Relaxed structures: Fr2PdF5

In Fr2PdF5, every Pd atom was replaced by Ni or Pt. Each began in the structure of Fr2PdF5, and the atoms and the lattice relaxed within its symmetry.

Fr2PtF5 (P4/mmm), relaxed in PBEsol (VASP):
{"group": "P4/mmm", "cell": {"a": 6.422, "c": 4.435}, "sites": [["F", "1b", 0, 0, 0.5], ["F", "4j", 0.2185, 0.2185, 0], ["Fr", "2e", 0, 0.5, 0.5], ["Pt", "1a", 0, 0, 0]]}

Fr2NiF5 (P4/mmm), held on the lattice of Fr2PdF5, spin-polarized, relaxed in r2SCAN (VASP):
{"group": "P4/mmm", "cell": {"a": 6.545, "c": 4.327}, "sites": [["F", "1b", 0, 0, 0.5], ["F", "4j", 0.1962, 0.1962, 0], ["Fr", "2e", 0, 0.5, 0.5], ["Ni", "1a", 0, 0, 0]]}

Fr2NiF5 (P4/mmm), held on the lattice of Fr2PdF5, spin-polarized, relaxed in PBEsol (VASP) (doubtful):
{"group": "P4/mmm", "cell": {"a": 6.474, "c": 4.307}, "sites": [["F", "1b", 0, 0, 0.5], ["F", "4j", 0.1979, 0.1979, 0], ["Fr", "2e", 0, 0.5, 0.5], ["Ni", "1a", 0, 0, 0]]}
